Relaxed crystal structures

Rb3VO4 (I-42m), relaxed in r2SCAN+rVV10:
{"group": "I-42m", "cell": {"a": 6.749, "c": 7.202}, "sites": [["Rb", "2b", 0, 0, 0.5], ["Rb", "4d", 0, 0.5, 0.25], ["V", "2a", 0, 0, 0], ["O", "8i", 0.1476, 0.1476, 0.1365]]}

Rb2CaO2 (Ibam), relaxed in r2SCAN+rVV10:
{"group": "Ibam", "cell": {"a": 6.333, "b": 11.024, "c": 6.216}, "sites": [["Rb", "8j", 0.1154, 0.345, 0], ["Ca", "4a", 0, 0, 0.25], ["O", "8j", 0.189, 0.0991, 0]]}

RbNaO (Pnma), relaxed in r2SCAN+rVV10:
{"group": "Pnma", "cell": {"a": 6.967, "b": 4.076, "c": 7.254}, "sites": [["Rb", "4c", 0.0214, 0.25, 0.6776], ["Na", "4c", 0.1413, 0.25, 0.0729], ["O", "4c", 0.2994, 0.25, 0.3966]]}

RbKO (P4/nmm), relaxed in r2SCAN+rVV10:
{"group": "P4/nmm", "origin": 2, "cell": {"a": 4.393, "c": 6.695}, "sites": [["K", "2a", 0.75, 0.25, 0], ["Rb", "2c", 0.25, 0.25, 0.6221], ["O", "2c", 0.25, 0.25, 0.2267]]}
